Relaxed structures: Pmn21 AgCu2PS4(010) on R-3m Sb2Te3(0001)

2 cells of AgCu2PS4(010) on 6 of Sb2Te3(0001), with [100] along [10-10]; the film is strained by +4.5% and −2.2% in the plane and −0.5% along its normal. The learned potential PET-MAD placed the film on the substrate, for up to three pairs of terminations. DFT then relaxed up to 6 Å on each side of the interface, with the rest of the substrate held and the rest of the film rigid, and the same atoms of each slab alone.

The strained slab of Pmn21 AgCu2PS4(010) alone (12 Ag, 24 Cu, 12 P and 48 S atoms), relaxed in r2SCAN+rVV10:
96
Lattice="0 7.4168 0 -12.8462 0 0 0 0 30.24" pbc="T T F"
S -10.791 0.753 6.813
S -4.368 0.752 6.814
S -10.791 4.107 6.812
S -4.368 4.107 6.814
S -7.263 2.429 7.269
S -0.84 2.429 7.269
Cu -8.67 0.731 7.505
Cu -2.247 0.731 7.506
Cu -8.669 4.127 7.504
Cu -2.246 4.127 7.505
P -11.583 2.43 7.688
P -5.159 2.43 7.689
Ag -11.726 6.137 8.056
S -7.827 6.138 8.104
Ag -5.302 6.138 8.06
S -1.404 6.137 8.104
S -11.111 2.43 9.737
Ag -8.531 2.43 9.703
S -4.688 2.43 9.738
Ag -2.108 2.43 9.704
P -8.42 6.138 10.096
P -1.997 6.138 10.097
S -10.481 6.138 10.316
S -4.057 6.138 10.318
Cu -11.724 0.579 10.901
Cu -5.302 0.579 10.901
Cu -11.723 4.281 10.902
Cu -5.301 4.28 10.902
S -7.602 0.405 11.007
S -1.179 0.405 11.007
S -7.602 4.455 11.006
S -1.178 4.455 11.006
S -10.81 0.773 13.022
S -4.387 0.773 13.022
S -10.811 4.087 13.024
S -4.388 4.087 13.024
Cu -8.492 0.578 13.128
Cu -2.069 0.578 13.128
Cu -8.501 4.283 13.122
Cu -2.078 4.283 13.122
S -7.32 2.431 13.765
S -0.897 2.431 13.765
P -11.662 2.43 13.951
P -5.239 2.43 13.951
Ag -11.778 6.137 14.226
Ag -5.355 6.137 14.226
S -7.892 6.137 14.294
S -1.469 6.137 14.294
S -11.105 2.429 15.949
S -4.682 2.429 15.949
Ag -8.57 2.426 16.012
Ag -2.147 2.426 16.012
P -8.447 6.134 16.293
P -2.024 6.134 16.293
S -10.528 6.138 16.475
S -4.105 6.138 16.475
Cu -11.706 0.57 17.117
Cu -5.283 0.57 17.117
Cu -11.705 4.289 17.114
Cu -5.282 4.289 17.114
S -7.597 0.375 17.22
S -1.174 0.375 17.22
S -7.597 4.476 17.218
S -1.174 4.476 17.218
S -10.796 0.747 19.224
S -4.372 0.747 19.224
S -10.796 4.111 19.226
S -4.373 4.111 19.226
Cu -8.492 0.568 19.352
Cu -2.069 0.568 19.352
Cu -8.495 4.291 19.351
Cu -2.072 4.291 19.351
S -7.259 2.429 19.886
S -0.836 2.429 19.886
P -11.622 2.428 20.124
P -5.199 2.428 20.124
Ag -11.739 6.135 20.543
S -7.901 6.139 20.52
Ag -5.316 6.135 20.543
S -1.478 6.139 20.52
S -11.048 2.425 22.123
Ag -8.511 2.419 22.129
S -4.625 2.425 22.123
Ag -2.088 2.419 22.129
P -8.391 6.132 22.574
P -1.968 6.132 22.574
Cu -11.891 0.422 22.729
Cu -5.468 0.422 22.729
Cu -11.894 4.423 22.724
Cu -5.471 4.423 22.724
S -10.479 6.13 23.001
S -4.055 6.13 23.001
S -7.582 0.388 23.438
S -1.159 0.388 23.438
S -7.583 4.456 23.436
S -1.16 4.456 23.436
